Relaxed point defects in P2AsB3 (Cc)

Each is one defect in a periodic cell, named by the atoms that it adds and removes. Nearby atoms may have rearranged, and its site needn't be the most stable one. Unless it was free, the lattice is the bulk crystal's, which may come from another functional.

One interstitial H atom (As12B36HP24, charge +1), loosely relaxed in r2SCAN:
73
Lattice="0 -9.7951 0 -6.5985 -4.8976 -5.3334 3.7645 0 -10.6596" pbc="T T T"
P -0.868 -10.579 -13.306
P -0.977 -7.376 -13.323
As -0.936 -4.1 -13.326
H -2.801 -11.772 -12.905
B 0.958 -10.668 -12.686
B -1.938 -5.789 -12.694
B -1.837 -9.001 -12.619
B 0.881 -7.28 -12.644
B 1.008 -4.095 -12.616
B -1.636 -12.176 -12.513
P 0.884 -7.33 -10.677
As -1.915 -5.734 -10.653
P -1.866 -12.234 -10.587
As 0.936 -10.627 -10.641
P -1.904 -8.994 -10.65
P 3.757 -8.995 -10.648
As 3.752 -5.733 -10.639
P 0.933 -4.096 -10.642
P 3.749 -2.44 -10.647
B -2.78 -10.612 -9.964
B -0.053 -8.92 -10.044
B -2.88 -7.426 -9.961
B 2.743 -7.43 -10.009
B 0.029 -5.709 -9.963
B -2.873 -4.022 -10.034
B 2.784 -4.025 -10.034
B 2.88 -0.819 -9.955
B -0.016 -2.525 -9.931
P 2.507 -7.399 -8.089
P -2.845 -10.612 -7.986
As -0.054 -8.968 -7.997
P -2.86 -7.375 -7.983
P -0.078 -5.692 -7.989
As -2.861 -4.067 -7.982
As 2.805 -4.092 -7.992
P -0.011 -2.475 -7.966
P 2.818 -0.831 -7.985
B -0.992 -10.691 -7.365
B -3.819 -5.785 -7.369
B 1.752 -5.768 -7.376
B -3.822 -12.175 -7.298
B -3.726 -8.993 -7.293
B 1.913 -9.025 -7.278
B -1.012 -7.275 -7.296
B -0.921 -4.075 -7.287
B 1.843 -2.396 -7.285
P -3.781 -12.229 -5.319
As -0.96 -10.627 -5.319
P -3.78 -8.991 -5.319
P 1.869 -8.985 -5.308
P -0.968 -7.33 -5.318
As -3.79 -5.732 -5.323
As 1.858 -5.745 -5.326
P -0.958 -4.093 -5.314
P 1.867 -2.44 -5.311
B -1.928 -8.916 -4.704
B -4.755 -4.011 -4.708
B 0.898 -4.026 -4.705
B -4.651 -10.619 -4.622
B -4.763 -7.424 -4.637
B 0.886 -7.423 -4.627
B -1.839 -5.713 -4.625
B -1.926 -2.523 -4.629
B 0.992 -0.818 -4.626
As -1.878 -8.957 -2.658
P -1.888 -5.717 -2.651
As 0.927 -4.083 -2.655
P -1.885 -2.476 -2.652
P 0.934 -0.819 -2.651
P 0.926 -7.372 -2.647
B 0.061 -8.988 -1.96
B -0.041 -5.793 -2.031
B -0.037 -2.39 -1.967

One interstitial H atom (As12B36HP24, charge -1), loosely relaxed in r2SCAN:
73
Lattice="0 -9.7951 0 -6.5985 -4.8976 -5.3334 3.7645 0 -10.6596" pbc="T T T"
P -2.838 -13.888 -15.962
P -0.945 -10.605 -13.326
P -0.955 -7.364 -13.325
P -3.775 -5.715 -13.323
As -0.948 -4.067 -13.325
B 0.905 -10.676 -12.711
B -1.92 -5.781 -12.709
B -1.924 -12.171 -12.64
B -1.826 -8.982 -12.634
B 0.901 -7.271 -12.638
B 1.005 -4.084 -12.632
P -4.68 -13.931 -10.678
P -1.894 -12.213 -10.662
As 0.938 -10.619 -10.661
P -1.874 -8.984 -10.659
P 0.94 -7.322 -10.655
As -1.881 -5.728 -10.66
As 3.751 -5.722 -10.661
P 0.945 -4.081 -10.659
P 3.76 -2.423 -10.661
B -2.846 -4.012 -10.057
B -2.763 -10.586 -9.985
B -0.023 -8.902 -10.046
B -2.861 -7.422 -9.98
B 2.786 -7.412 -9.962
B 0.069 -5.707 -9.965
B 2.797 -4.004 -10.049
B -0.038 -2.513 -9.976
B 2.885 -0.814 -9.956
P -2.827 -10.603 -8.005
As -0.003 -8.964 -7.997
P -2.837 -7.368 -8.004
P 2.815 -7.358 -7.986
P -5.648 -5.705 -8
P 0.007 -5.705 -7.99
As -2.832 -4.068 -8.004
As 2.82 -4.069 -8.002
P -0.009 -2.467 -7.995
P -5.663 -12.268 -7.939
B -0.978 -10.678 -7.382
B -3.801 -5.784 -7.383
B 1.86 -5.764 -7.372
B -3.803 -12.165 -7.306
B -3.717 -8.985 -7.312
B 1.956 -8.987 -7.308
B -0.987 -7.267 -7.317
B -0.881 -4.085 -7.305
B 1.847 -2.386 -7.306
P -3.774 -12.223 -5.331
As -0.946 -10.62 -5.335
P -3.803 -8.993 -5.337
P -1.006 -7.327 -5.348
As -3.779 -5.719 -5.335
As 1.88 -5.716 -5.325
P -0.934 -4.083 -5.331
P 1.879 -2.452 -5.331
B -1.967 -8.914 -4.729
B -4.747 -4.011 -4.711
B 0.923 -4.008 -4.731
B -4.667 -10.612 -4.642
B -4.753 -7.413 -4.647
B -1.83 -5.698 -4.649
B -1.916 -2.518 -4.646
B 1.024 -0.837 -4.649
B 0.702 -7.774 -4.503
H 0.117 -8.8 -4.105
As -1.895 -8.961 -2.669
P -1.878 -5.706 -2.668
As 0.937 -4.066 -2.683
P -1.885 -2.467 -2.666
B -0.023 -5.774 -2.045
B -0.025 -2.374 -1.98
B 0.058 -8.989 -1.927

One interstitial H atom (As12B36HP24, atomic moments summing to 0.5 μB), relaxed in r2SCAN:
73
Lattice="0 -9.7951 0 -6.5985 -4.8976 -5.3334 3.7645 0 -10.6596" pbc="T T T"
P -0.868 -10.582 -13.293
P -0.98 -7.366 -13.327
As -0.909 -4.082 -13.304
H -2.76 -12.12 -12.915
B 0.96 -10.653 -12.693
B 0.871 -7.274 -12.657
B -1.932 -5.771 -12.695
B -1.833 -8.995 -12.62
B 1.024 -4.099 -12.617
B -1.589 -12.162 -12.495
P 0.88 -7.327 -10.694
As -1.912 -5.724 -10.652
P -1.837 -12.224 -10.594
As 0.938 -10.621 -10.644
P -1.902 -8.989 -10.65
P 3.755 -8.984 -10.64
As 3.75 -5.736 -10.636
P 0.939 -4.092 -10.639
P 3.747 -2.433 -10.649
B -2.773 -10.614 -9.964
B -0.054 -8.918 -10.04
B -2.875 -7.418 -9.956
B 2.717 -7.424 -10.03
B 0.034 -5.706 -9.962
B -2.867 -4.005 -10.044
B 2.788 -4.022 -10.03
B 2.88 -0.812 -9.951
B -0.009 -2.52 -9.915
P 2.356 -7.394 -8.146
P -2.852 -10.618 -7.984
As -0.078 -8.993 -7.99
P -2.857 -7.37 -7.977
P -0.07 -5.687 -7.984
As -2.861 -4.06 -7.99
As 2.811 -4.088 -7.986
P -0.006 -2.474 -7.956
P 2.816 -0.813 -7.98
B -1.015 -10.705 -7.366
B -3.817 -5.778 -7.367
B 1.758 -5.757 -7.377
B -3.829 -12.175 -7.3
B -3.726 -8.992 -7.289
B 1.859 -9.027 -7.294
B -1.008 -7.277 -7.293
B -0.925 -4.071 -7.288
B 1.851 -2.388 -7.281
P -3.784 -12.225 -5.317
As -0.96 -10.625 -5.322
P -3.781 -8.988 -5.314
P 1.872 -8.978 -5.323
P -0.966 -7.327 -5.314
As -3.792 -5.722 -5.317
As 1.868 -5.741 -5.33
P -0.955 -4.089 -5.316
P 1.874 -2.433 -5.308
B -1.924 -8.913 -4.701
B -4.756 -4.002 -4.692
B 0.904 -4.023 -4.706
B -4.653 -10.615 -4.613
B -4.767 -7.417 -4.639
B 0.891 -7.418 -4.628
B -1.835 -5.707 -4.622
B -1.926 -2.519 -4.63
B 0.996 -0.81 -4.627
As -1.871 -8.949 -2.655
As 0.927 -4.078 -2.656
P -1.884 -2.47 -2.652
P 0.936 -0.812 -2.651
P 0.929 -7.368 -2.646
P -1.879 -5.716 -2.648
B 0.065 -8.979 -1.957
B -0.034 -5.792 -2.03
B -0.038 -2.383 -1.968
